Relaxed surfaces of CoGa5B6O18 (P-1)

Miller indices refer to the conventional cell with roughly a = 5.4 Å, b = 7.0 Å, c = 7.9 Å, alpha = 68.1°, beta = 104.1°, gamma = 77.3°. A slab's termination, or an adsorbate's site, needn't be the most stable one. Unless it was free, the lattice is the bulk crystal's, which may come from another functional.

A (122) slab with H added as an adsorbate (18 B, 3 Co, 15 Ga, 1 H and 54 O atoms, net moment 1 μB), relaxed in r2SCAN with the first 54 atoms held:
91
Lattice="8.3953 0 0 -0.9902 11.4775 0 0 0 20.9577" pbc="T T F"
O 2.256 3.05 5.826
O 0.08 6.257 5.805
O 4.693 6.848 5.803
O 2.627 10.073 5.797
O 7.162 10.683 5.776
O 6.01 2.475 5.863
O 5.672 0.183 6.449
O 1.68 0.485 6.435
B 6.417 1.368 6.51
B 3.406 3.134 6.523
O -0.293 3.982 6.51
O 4.192 4.288 6.515
B 0.455 5.175 6.503
B 5.83 6.967 6.514
O 2.202 7.81 6.462
O 6.594 8.145 6.47
B 2.955 8.985 6.515
B -0.086 10.792 6.464
Ga 3.655 0.237 6.679
Ga 0.792 2.288 6.704
Co 6.132 4.114 6.677
Ga 3.246 6.12 6.707
Ga 0.187 7.899 6.681
Ga 5.71 9.939 6.682
O 7.566 1.381 7.328
O 1.614 5.209 7.323
O 0.357 9.746 7.307
O 3.797 2.075 7.372
O 6.264 5.951 7.382
O 4.077 9.036 7.383
O 6.035 3.42 8.39
O 1.364 2.655 8.518
O 3.789 6.527 8.511
O 0.101 7.256 8.493
O 6.273 10.333 8.474
O 2.544 11.071 8.48
O 0.977 0.431 9.236
Ga 7.402 0.638 9.224
O 5.424 0.819 9.232
Ga 4.441 2.552 9.229
B 7.167 3.527 9.167
O 3.458 4.285 9.226
Ga 1.48 4.466 9.234
O 7.905 4.672 9.222
B 4.199 5.444 9.24
Ga 6.9 6.395 9.221
B 1.261 7.327 9.223
Co 3.946 8.291 9.229
O 2.015 8.469 9.207
B 6.631 9.255 9.235
Ga 0.992 10.187 9.237
B 3.693 11.137 9.217
B 1.715 1.577 9.29
O 5.877 8.112 9.251
O 2.873 1.695 10.003
O 7.503 2.452 9.961
O 5.353 5.503 9.977
O 1.617 6.246 9.989
O -0.609 9.319 9.969
O 4.102 10.054 9.954
O 3.81 7.526 11.097
O 1.615 10.567 11.074
O 6.255 11.359 11.142
O 5.021 3.016 11.196
O 1.328 3.698 11.153
O 7.54 6.821 11.158
Ga 8.078 2.767 11.773
Ga 5.286 4.858 11.764
Ga 2.171 6.68 11.774
Ga -0.714 8.683 11.78
Ga 4.619 10.465 11.77
Co 2.709 0.886 11.879
O 4.737 0.776 12.03
O 0.708 1.112 12.035
B 5.49 1.936 11.996
B 2.4 3.844 11.991
O 7.228 4.601 12.015
O 3.207 4.943 12.036
B -0.401 5.776 11.989
B 4.933 7.576 11.959
O 1.269 8.404 12.022
O 5.679 8.75 12.011
B 2.045 9.576 11.95
B 7.386 11.399 11.994
O 6.626 2.078 12.705
O 0.748 5.867 12.68
O 5.278 6.48 12.669
O 3.185 9.684 12.66
O -0.62 10.307 12.678
O 2.655 2.741 12.833
H 3.304 2.92 13.521

A (122) slab with H added as an adsorbate (18 B, 3 Co, 15 Ga, 1 H and 54 O atoms, net moment 1 μB), relaxed in r2SCAN with the first 54 atoms held:
91
Lattice="8.3953 0 0 -0.9902 11.4775 0 0 0 20.9577" pbc="T T F"
O 2.256 3.05 5.826
O 0.08 6.257 5.805
O 4.693 6.848 5.803
O 2.627 10.073 5.797
O 7.162 10.683 5.776
O 6.01 2.475 5.863
O 5.672 0.183 6.449
O 1.68 0.485 6.435
B 6.417 1.368 6.51
B 3.406 3.134 6.523
O -0.293 3.982 6.51
O 4.192 4.288 6.515
B 0.455 5.175 6.503
B 5.83 6.967 6.514
O 2.202 7.81 6.462
O 6.594 8.145 6.47
B 2.955 8.985 6.515
B -0.086 10.792 6.464
Ga 3.655 0.237 6.679
Ga 0.792 2.288 6.704
Co 6.132 4.114 6.677
Ga 3.246 6.12 6.707
Ga 0.187 7.899 6.681
Ga 5.71 9.939 6.682
O 7.566 1.381 7.328
O 1.614 5.209 7.323
O 0.357 9.746 7.307
O 3.797 2.075 7.372
O 6.264 5.951 7.382
O 4.077 9.036 7.383
O 6.035 3.42 8.39
O 1.364 2.655 8.518
O 3.789 6.527 8.511
O 0.101 7.256 8.493
O 6.273 10.333 8.474
O 2.544 11.071 8.48
O 0.977 0.431 9.236
Ga 7.402 0.638 9.224
O 5.424 0.819 9.232
Ga 4.441 2.552 9.229
B 7.167 3.527 9.167
O 3.458 4.285 9.226
Ga 1.48 4.466 9.234
O 7.905 4.672 9.222
B 4.199 5.444 9.24
Ga 6.9 6.395 9.221
B 1.261 7.327 9.223
Co 3.946 8.291 9.229
O 2.015 8.469 9.207
B 6.631 9.255 9.235
Ga 0.992 10.187 9.237
B 3.693 11.137 9.217
B 1.715 1.577 9.29
O 5.877 8.112 9.251
O 4.103 10.037 9.932
O 2.882 1.676 9.989
O 7.498 2.448 9.963
O 5.347 5.513 9.986
O 1.623 6.255 9.989
O -0.611 9.334 9.974
O 5.071 3.015 11.141
O 1.304 3.738 11.127
O 7.556 6.843 11.141
O 3.835 7.538 11.12
O 1.623 10.625 11.083
O 6.178 11.363 11.189
Ga 4.766 10.211 11.684
Ga 8.097 2.84 11.774
Ga 5.213 4.849 11.777
Ga 2.193 6.623 11.785
Ga -0.599 8.671 11.777
Co 2.595 1.035 11.933
B 2.094 9.651 11.936
O 0.614 1.135 12.036
B 2.415 3.762 12.008
O 7.204 4.632 12.002
O 3.204 4.937 11.991
B -0.414 5.793 11.987
B 4.963 7.511 11.971
O 1.359 8.449 12.039
O 5.758 8.658 12.019
B 7.345 11.41 12.015
B 5.498 2.093 12.082
O 4.648 0.954 12.279
O 3.259 9.81 12.642
O 0.724 5.915 12.691
O 5.274 6.443 12.71
O -0.637 10.307 12.665
O 6.627 2.177 12.767
O 2.716 2.719 12.768
H 4.744 0.617 13.181

A (122) slab with H added as an adsorbate (18 B, 3 Co, 15 Ga, 1 H and 54 O atoms, net moment 3 μB), relaxed in r2SCAN with the first 54 atoms held:
91
Lattice="8.3953 0 0 -0.9902 11.4775 0 0 0 20.9577" pbc="T T F"
O 2.256 3.05 5.826
O 0.08 6.257 5.805
O 4.693 6.848 5.803
O 2.627 10.073 5.797
O 7.162 10.683 5.776
O 6.01 2.475 5.863
O 5.672 0.183 6.449
O 1.68 0.485 6.435
B 6.417 1.368 6.51
B 3.406 3.134 6.523
O -0.293 3.982 6.51
O 4.192 4.288 6.515
B 0.455 5.175 6.503
B 5.83 6.967 6.514
O 2.202 7.81 6.462
O 6.594 8.145 6.47
B 2.955 8.985 6.515
B -0.086 10.792 6.464
Ga 3.655 0.237 6.679
Ga 0.792 2.288 6.704
Co 6.132 4.114 6.677
Ga 3.246 6.12 6.707
Ga 0.187 7.899 6.681
Ga 5.71 9.939 6.682
O 7.566 1.381 7.328
O 1.614 5.209 7.323
O 0.357 9.746 7.307
O 3.797 2.075 7.372
O 6.264 5.951 7.382
O 4.077 9.036 7.383
O 6.035 3.42 8.39
O 1.364 2.655 8.518
O 3.789 6.527 8.511
O 0.101 7.256 8.493
O 6.273 10.333 8.474
O 2.544 11.071 8.48
O 0.977 0.431 9.236
Ga 7.402 0.638 9.224
O 5.424 0.819 9.232
Ga 4.441 2.552 9.229
B 7.167 3.527 9.167
O 3.458 4.285 9.226
Ga 1.48 4.466 9.234
O 7.905 4.672 9.222
B 4.199 5.444 9.24
Ga 6.9 6.395 9.221
B 1.261 7.327 9.223
Co 3.946 8.291 9.229
O 2.015 8.469 9.207
B 6.631 9.255 9.235
Ga 0.992 10.187 9.237
B 3.693 11.137 9.217
B 1.715 1.577 9.29
O 5.877 8.112 9.251
O 4.104 10.039 9.932
O 2.877 1.681 10.001
O 7.501 2.45 9.963
O 5.348 5.512 9.983
O 1.623 6.255 9.987
O -0.611 9.337 9.973
O 1.316 3.742 11.136
O 7.556 6.853 11.138
O 3.837 7.547 11.116
O 1.64 10.597 11.065
O 5.078 3.006 11.15
O 6.169 11.365 11.182
Ga 4.753 10.225 11.69
Ga 8.105 2.861 11.776
Ga 5.214 4.854 11.778
Ga 2.194 6.624 11.782
Ga -0.607 8.679 11.777
Co 2.608 1.023 11.919
B 2.096 9.628 11.931
O 0.583 1.15 12.041
B 2.43 3.778 12.025
O 7.202 4.645 11.991
O 3.216 4.958 11.976
B -0.414 5.803 11.983
B 4.965 7.521 11.968
O 1.351 8.439 12.046
O 5.755 8.672 12.02
B 7.329 11.424 12.014
B 5.528 2.103 12.101
O 4.72 0.939 12.321
O 3.251 9.801 12.647
O 0.723 5.915 12.688
O 5.28 6.454 12.706
O -0.633 10.321 12.657
O 6.647 2.222 12.794
O 2.74 2.755 12.796
H 4.829 0.648 13.237

A (12-1) slab (18 B, 3 Co, 15 Ga and 54 O atoms), relaxed in r2SCAN:
90
Lattice="8.3977 0 0 0.9902 11.4775 0 0 0 20.9413" pbc="T T F"
O 3.052 0.227 7.037
O 0.621 4.013 7.049
O 4.4 4.619 7.042
O 6.554 7.893 7.046
O 1.963 8.504 7.04
O 6.936 0.833 7.108
O 4.984 2.088 7.695
O 6.924 5.608 7.68
O 2.506 5.925 7.696
B 6.18 6.796 7.725
B 0.826 8.614 7.743
O 4.45 9.438 7.706
B 3.688 10.618 7.75
B 5.761 0.926 7.758
O 0.946 1.746 7.761
B 8.616 2.939 7.751
B 3.268 4.755 7.754
O 8.449 9.792 7.755
Co 8.382 0.048 7.922
Ga 2.987 1.846 7.943
Ga 5.875 3.902 7.921
Ga 0.544 5.666 7.927
Ga 3.418 7.736 7.921
Ga 6.451 9.517 7.949
O 7.486 3.019 8.591
O 2.848 3.709 8.619
O 5.041 6.819 8.568
O 8.781 7.542 8.56
O 2.589 10.643 8.625
O 6.293 11.355 8.583
O 7.794 0.433 9.637
O 3.126 1.196 9.737
O 5.324 4.275 9.72
O 0.684 5.007 9.737
O 2.883 8.068 9.731
O 6.553 8.815 9.755
O 9.141 9.682 10.447
B 8.407 10.829 10.408
Ga 4.69 0.327 10.487
B 1.983 1.304 10.481
O 5.673 2.053 10.486
Ga 7.664 2.24 10.455
O 1.251 2.465 10.486
B 4.918 3.202 10.464
Co 2.226 4.145 10.471
B 7.932 5.089 10.478
O 3.201 5.826 10.455
Ga 5.186 6.05 10.486
O 7.176 6.237 10.456
B 2.468 6.986 10.461
Ga 8.16 7.963 10.455
B 5.432 8.939 10.533
Ga 2.721 9.884 10.471
O 4.698 10.086 10.495
O 1.569 0.223 11.211
O 3.768 3.283 11.204
O 7.525 4.015 11.221
O 1.325 7.095 11.204
O 7.286 10.953 11.187
O 5.055 7.858 11.304
O 1.604 4.581 12.322
O 2.853 9.125 12.317
O 4.068 0.748 12.381
O 7.808 1.471 12.373
O 5.364 5.272 12.351
O 7.547 8.413 12.358
Ga 1.034 0.555 13.02
Ga 3.907 2.624 13.015
Ga 6.974 4.388 13.021
Ga 1.464 6.444 12.998
Co 4.467 8.243 13.02
Ga 7.388 10.251 12.992
B 6.669 1.495 13.217
O 1.945 2.365 13.245
B 1.183 3.535 13.187
B 4.233 5.351 13.19
O 7.865 6.202 13.246
O 3.506 6.544 13.181
B 7.088 7.365 13.183
B 1.754 9.15 13.192
O 5.391 9.976 13.187
O 0.991 10.33 13.235
B 4.616 11.154 13.199
O 5.925 2.683 13.261
O 5.913 7.457 13.833
O 6.295 0.397 13.895
O 8.449 3.671 13.899
O 3.83 4.278 13.892
O 1.399 8.063 13.904
O 3.478 11.264 13.901

A (12-1) slab with H added as an adsorbate (18 B, 3 Co, 15 Ga, 1 H and 54 O atoms, net moment 1 μB), relaxed in r2SCAN with the first 54 atoms held:
91
Lattice="8.3977 0 0 0.9902 11.4775 0 0 0 20.9413" pbc="T T F"
O 3.052 0.227 5.787
O 0.621 4.013 5.799
O 4.4 4.619 5.792
O 6.554 7.893 5.796
O 1.963 8.504 5.79
O 6.936 0.833 5.858
O 4.984 2.088 6.445
O 6.924 5.608 6.43
O 2.506 5.925 6.446
B 5.761 0.926 6.508
O 0.946 1.746 6.511
B 8.616 2.939 6.501
B 3.268 4.755 6.504
B 6.18 6.796 6.475
B 0.826 8.614 6.493
O 4.45 9.438 6.456
O 8.449 9.792 6.505
B 3.688 10.618 6.5
Co 8.382 0.048 6.672
Ga 2.987 1.846 6.693
Ga 5.875 3.902 6.671
Ga 0.544 5.666 6.677
Ga 3.418 7.736 6.671
Ga 6.451 9.517 6.699
O 7.486 3.019 7.341
O 5.041 6.819 7.318
O 8.781 7.542 7.31
O 6.293 11.355 7.333
O 2.848 3.709 7.369
O 2.589 10.643 7.375
O 7.794 0.433 8.387
O 3.126 1.196 8.487
O 5.324 4.275 8.47
O 0.684 5.007 8.487
O 2.883 8.068 8.481
O 6.553 8.815 8.505
Ga 4.69 0.327 9.237
B 1.983 1.304 9.231
O 5.673 2.053 9.236
Ga 7.664 2.24 9.205
O 1.251 2.465 9.236
B 4.918 3.202 9.214
Co 2.226 4.145 9.221
B 7.932 5.089 9.228
O 3.201 5.826 9.205
Ga 5.186 6.05 9.236
O 7.176 6.237 9.206
B 2.468 6.986 9.211
Ga 8.16 7.963 9.205
O 9.141 9.682 9.197
Ga 2.721 9.884 9.221
O 4.698 10.086 9.245
B 8.407 10.829 9.158
B 5.432 8.939 9.283
O 7.285 10.956 9.947
O 1.569 0.227 9.965
O 3.776 3.299 9.966
O 7.519 4.017 9.97
O 1.326 7.093 9.965
O 5.052 7.83 9.99
O 4.065 0.778 11.146
O 7.803 1.487 11.12
O 1.596 4.581 11.087
O 7.517 8.427 11.13
O 2.79 9.161 11.075
O 5.373 5.329 11.209
Ga 1.02 0.557 11.768
Ga 3.883 2.611 11.763
Ga 6.959 4.354 11.756
Ga 1.519 6.444 11.759
Ga 7.356 10.316 11.766
B 1.168 3.542 11.947
Co 4.388 8.326 11.868
B 1.701 9.173 11.944
B 6.675 1.526 11.975
O 1.919 2.369 11.997
O 5.922 2.704 12
B 4.193 5.323 11.993
O 7.886 6.203 12.018
O 3.456 6.498 12.033
B 7.218 7.391 11.969
O 5.414 10.057 12.033
O 0.942 10.356 12.015
B 4.623 11.203 11.996
O 1.34 8.077 12.648
O 6.31 0.454 12.688
O 8.433 3.683 12.664
O 3.82 4.227 12.681
O 3.465 11.303 12.672
O 6.102 7.611 12.809
H 5.999 6.946 13.496

A (20-1) slab (18 B, 3 Co, 15 Ga and 54 O atoms), relaxed in r2SCAN:
90
Lattice="7.056 0 0 0.0038 13.6578 0 0 0 20.9453" pbc="T T F"
O 6.853 0.797 7.034
O 6.787 9.87 7.03
O 3.264 12.877 7.042
O 3.334 3.811 7.06
O 6.829 5.364 7.071
O 3.336 8.311 7.1
B 5.944 0.086 7.717
O 2.395 1.348 7.714
O 5.935 3.239 7.727
B 2.394 9.026 7.738
B 5.874 9.18 7.734
O 2.368 10.426 7.663
O 5.924 12.341 7.679
B 2.435 4.518 7.761
B 5.937 4.642 7.779
O 2.414 5.924 7.772
O 5.846 7.783 7.75
B 2.393 13.607 7.763
Ga 0.608 2.208 7.942
Ga 4.133 2.37 7.934
Co 4.129 6.874 7.922
Ga 0.576 11.296 7.91
Ga 4.113 11.476 7.915
Ga 0.57 6.77 7.971
O 5 0.723 8.556
O 1.481 3.86 8.579
O 1.438 8.399 8.566
O 4.969 9.859 8.579
O 1.476 12.953 8.623
O 5.024 5.262 8.654
O 3.849 7.509 9.634
O 0.357 1.56 9.745
O 3.853 2.945 9.744
O 0.327 10.688 9.71
O 3.859 12.096 9.72
O 0.303 6.135 9.777
B 2.952 6.81 10.411
O 2.923 10.041 10.449
Co 1.179 0.001 10.473
Ga 4.707 0.001 10.473
O 2.91 0.885 10.47
B 6.496 2.245 10.495
B 2.922 2.256 10.477
O 6.494 3.618 10.496
Ga 1.189 4.546 10.478
Ga 4.721 4.539 10.492
O 2.956 5.446 10.473
B 6.466 6.849 10.534
O 6.462 8.213 10.473
Ga 1.172 9.114 10.467
Ga 4.696 9.12 10.453
B 2.922 11.414 10.451
B 6.495 11.403 10.468
O 6.508 12.774 10.475
O 5.559 1.564 11.226
O 2.035 2.971 11.235
O 2.059 7.524 11.168
O 5.565 10.714 11.201
O 2.005 12.099 11.2
O 5.568 6.15 11.312
O 0.885 0.706 12.322
O 4.393 8.397 12.291
O 4.449 3.8 12.367
O 0.924 5.261 12.379
O 0.88 9.8 12.366
O 4.418 12.936 12.39
Ga 5.304 2.184 13.031
Ga 1.785 2.363 13.035
Co 5.288 6.786 13.023
Ga 1.791 6.89 12.975
Ga 5.284 11.289 13.011
Ga 1.754 11.451 13.004
B 7.024 0.052 13.183
B 3.543 4.479 13.211
B 7.024 4.633 13.207
O 3.571 5.876 13.195
O 7.004 7.735 13.173
B 3.48 9.017 13.166
B 6.983 9.141 13.184
O 3.482 10.42 13.219
O 7.023 12.312 13.232
B 3.474 13.573 13.228
O 3.493 1.318 13.266
O 7.05 3.234 13.282
O 6.082 5.349 13.846
O 6.153 0.782 13.903
O 2.63 3.789 13.915
O 2.589 8.295 13.874
O 6.083 9.848 13.886
O 2.564 12.862 13.911

A (20-1) slab with H added as an adsorbate (18 B, 3 Co, 15 Ga, 1 H and 54 O atoms, net moment 1 μB), relaxed in r2SCAN with the first 54 atoms held:
91
Lattice="7.056 0 0 0.0038 13.6578 0 0 0 20.9453" pbc="T T F"
O 6.853 0.797 5.784
O 3.334 3.811 5.81
O 6.829 5.364 5.821
O 3.336 8.311 5.85
O 6.787 9.87 5.78
O 3.264 12.877 5.792
O 2.368 10.426 6.413
O 5.924 12.341 6.429
B 5.944 0.086 6.467
O 2.395 1.348 6.464
O 5.935 3.239 6.477
B 2.435 4.518 6.511
B 5.937 4.642 6.529
O 2.414 5.924 6.522
O 5.846 7.783 6.5
B 2.394 9.026 6.488
B 5.874 9.18 6.484
B 2.393 13.607 6.513
Ga 0.608 2.208 6.692
Ga 4.133 2.37 6.684
Ga 0.57 6.77 6.721
Co 4.129 6.874 6.672
Ga 0.576 11.296 6.66
Ga 4.113 11.476 6.665
O 5 0.723 7.306
O 1.481 3.86 7.329
O 1.438 8.399 7.316
O 4.969 9.859 7.329
O 5.024 5.262 7.404
O 1.476 12.953 7.373
O 3.849 7.509 8.384
O 0.357 1.56 8.495
O 3.853 2.945 8.494
O 0.303 6.135 8.527
O 0.327 10.688 8.46
O 3.859 12.096 8.47
Co 1.179 0.001 9.223
Ga 4.707 0.001 9.223
O 2.91 0.885 9.22
B 6.496 2.245 9.245
B 2.922 2.256 9.227
O 6.494 3.618 9.246
Ga 1.189 4.546 9.228
Ga 4.721 4.539 9.242
O 2.956 5.446 9.223
B 2.952 6.81 9.161
O 6.462 8.213 9.223
Ga 1.172 9.114 9.217
Ga 4.696 9.12 9.203
O 2.923 10.041 9.199
B 2.922 11.414 9.201
B 6.495 11.403 9.218
O 6.508 12.774 9.225
B 6.466 6.849 9.284
O 2.061 7.523 9.935
O 5.553 1.568 9.976
O 2.046 2.973 9.998
O 5.55 6.128 9.999
O 5.569 10.721 9.955
O 2.009 12.107 9.953
O 4.385 8.469 11.042
O 0.875 0.714 11.092
O 0.894 5.268 11.143
O 0.903 9.832 11.127
O 4.42 12.945 11.138
O 4.463 3.84 11.233
Ga 5.262 2.162 11.766
Ga 1.784 2.313 11.775
Ga 1.818 6.953 11.764
Ga 5.297 11.289 11.764
Ga 1.758 11.466 11.757
Co 5.261 6.902 11.865
B 3.499 9.08 11.934
B 7.011 0.063 11.952
O 3.49 1.314 12.011
O 7.04 3.212 12.04
B 3.459 4.484 12.009
B 0.071 4.577 11.98
O 3.466 5.867 12.042
O 0.026 7.782 12.023
B 7.037 9.172 11.984
O 3.499 10.483 11.996
O 7.018 12.331 11.996
B 3.476 13.568 11.975
O 6.136 0.797 12.67
O 2.556 3.745 12.692
O 2.63 8.36 12.665
O 6.118 9.882 12.665
O 2.557 12.883 12.666
O 6.307 5.369 12.815
H 5.853 4.868 13.498

A (20-1) slab with H added as an adsorbate (18 B, 3 Co, 15 Ga, 1 H and 54 O atoms, net moment 1 μB), relaxed in r2SCAN with the first 54 atoms held:
91
Lattice="7.056 0 0 0.0038 13.6578 0 0 0 20.9453" pbc="T T F"
O 6.853 0.797 5.784
O 3.334 3.811 5.81
O 6.829 5.364 5.821
O 3.336 8.311 5.85
O 6.787 9.87 5.78
O 3.264 12.877 5.792
O 2.368 10.426 6.413
O 5.924 12.341 6.429
B 5.944 0.086 6.467
O 2.395 1.348 6.464
O 5.935 3.239 6.477
B 2.435 4.518 6.511
B 5.937 4.642 6.529
O 2.414 5.924 6.522
O 5.846 7.783 6.5
B 2.394 9.026 6.488
B 5.874 9.18 6.484
B 2.393 13.607 6.513
Ga 0.608 2.208 6.692
Ga 4.133 2.37 6.684
Ga 0.57 6.77 6.721
Co 4.129 6.874 6.672
Ga 0.576 11.296 6.66
Ga 4.113 11.476 6.665
O 5 0.723 7.306
O 1.481 3.86 7.329
O 1.438 8.399 7.316
O 4.969 9.859 7.329
O 5.024 5.262 7.404
O 1.476 12.953 7.373
O 3.849 7.509 8.384
O 0.357 1.56 8.495
O 3.853 2.945 8.494
O 0.303 6.135 8.527
O 0.327 10.688 8.46
O 3.859 12.096 8.47
Co 1.179 0.001 9.223
Ga 4.707 0.001 9.223
O 2.91 0.885 9.22
B 6.496 2.245 9.245
B 2.922 2.256 9.227
O 6.494 3.618 9.246
Ga 1.189 4.546 9.228
Ga 4.721 4.539 9.242
O 2.956 5.446 9.223
B 2.952 6.81 9.161
O 6.462 8.213 9.223
Ga 1.172 9.114 9.217
Ga 4.696 9.12 9.203
O 2.923 10.041 9.199
B 2.922 11.414 9.201
B 6.495 11.403 9.218
O 6.508 12.774 9.225
B 6.466 6.849 9.284
O 2.048 7.531 9.914
O 5.56 1.564 9.98
O 2.045 2.972 10.001
O 5.546 6.13 9.992
O 5.566 10.716 9.956
O 2.012 12.104 9.955
O 4.394 8.41 11.041
O 0.884 0.699 11.086
O 0.884 9.839 11.133
O 4.423 12.927 11.138
O 4.425 3.794 11.185
O 0.981 5.271 11.184
Ga 1.581 7.012 11.677
Ga 5.333 2.17 11.785
Ga 1.761 2.307 11.779
Ga 5.255 11.294 11.76
Ga 1.761 11.465 11.763
Co 5.353 6.819 11.918
B 3.487 8.991 11.91
B 7.026 0.043 11.951
O 3.511 1.308 11.998
O 0.005 3.224 12.003
B 0.014 4.638 12.032
O 7.011 7.846 12.017
B 6.986 9.231 11.98
O 3.455 10.397 12.005
O 7.03 12.316 11.988
B 3.488 13.572 11.98
B 3.537 4.324 12.1
O 3.613 5.75 12.295
O 2.619 8.207 12.623
O 6.16 0.776 12.677
O 6.085 9.929 12.683
O 2.581 12.867 12.672
O 2.613 3.654 12.777
O 6.221 5.352 12.754
H 3.372 5.97 13.206
